Trigonal MgCu3In2 from first principles

This crystal was built from MgRh3In2 (P-3m1; itself a constructed crystal) by replacing Rh by Cu.

The geometry is from r2SCAN (our DFT code, 500 eV cutoff) under symmetry constraints. Values from PBEsol (our DFT code) follow a separate relaxation.

Computing times, on virtual CPUs of a shared AMD EPYC server
Method | k-points | One run
r2SCAN (our DFT code) | 10×10×7 | 48 s on 1 CPU
PBEsol (our DFT code) | 10×10×7 | 34 s on 1 CPU
r2SCAN+SOC (our DFT code) | 10×10×7 | 71 s on 4 CPUs
rMS-RPBEl (VASP) | 10×10×7 | not given
HSE06 (our DFT code) | 8×8×6 | 41 s on 6 CPUs
One run is the wall time to compute the 6-atom cell from scratch, at fixed geometry with those k-points, plus any analysis of its bands, orbitals and charges, which differs between methods.

A machine-learned potential finds that this structure, once disturbed, distorts and gains at least 13 meV per atom. The plasma energy is the unscreened one, from the bands' slopes on the Fermi surface, which was sampled on a fine grid of its own, and not on the k-mesh. It is not the plasmon's energy, which is shifted by transitions between bands. Among metals that have been measured, Drude fits to optical data mostly come within 10% of such values for simple and noble metals. They are up to about 40% lower for transition metals and their compounds, and lower still for strongly correlated ones. The mean over directions is a root mean square. The product ρλ of resistivity and mean free path follows from the Fermi surface alone, which was sampled on a fine grid of its own, and not on the k-mesh. It assumes one mean free path λ for all electrons, and gives neither ρ nor λ by itself. The smaller it is, the less resistivity a thin film's or wire's surfaces add. As a guide to real films it is rough: among metals that have been measured, fits to resistivity against thickness match it for some, and are larger for most, at times tenfold. The mean over directions is a harmonic one.

The crystal is trigonal (P-3m1). Its primitive cell in POSCAR format:
MgCu3In2
1.0
4.4757 0 0
-2.2379 3.8761 0
0 0 5.5571
Mg Cu In
1 3 2
Direct
0 0 0
0 0 0.5
0.3333 0.6667 0.1935
0.6667 0.3333 0.8065
0.3333 0.6667 0.6935
0.6667 0.3333 0.3065

Property | Method and value
Formation energy (eV/atom) | r2SCAN gives −0.014, PBEsol gives −0.005
Volume per atom (Å³) | r2SCAN gives 16.07, PBEsol gives 15.87
Drude plasma energy (mean over directions), in eV | r2SCAN gives 7.09, PBEsol gives 7.21
Resistivity times mean free path, ρλ (mean over directions), in 10⁻¹⁶ Ω m² | r2SCAN gives 11.5, PBEsol gives 10.6

It has no band gap in r2SCAN. It has none in HSE06 either.

At 0 K, the machine-learned potential MACE-MPA-0 finds it unstable, with imaginary vibration in a supercell of 48 atoms (down to 35i cm⁻¹).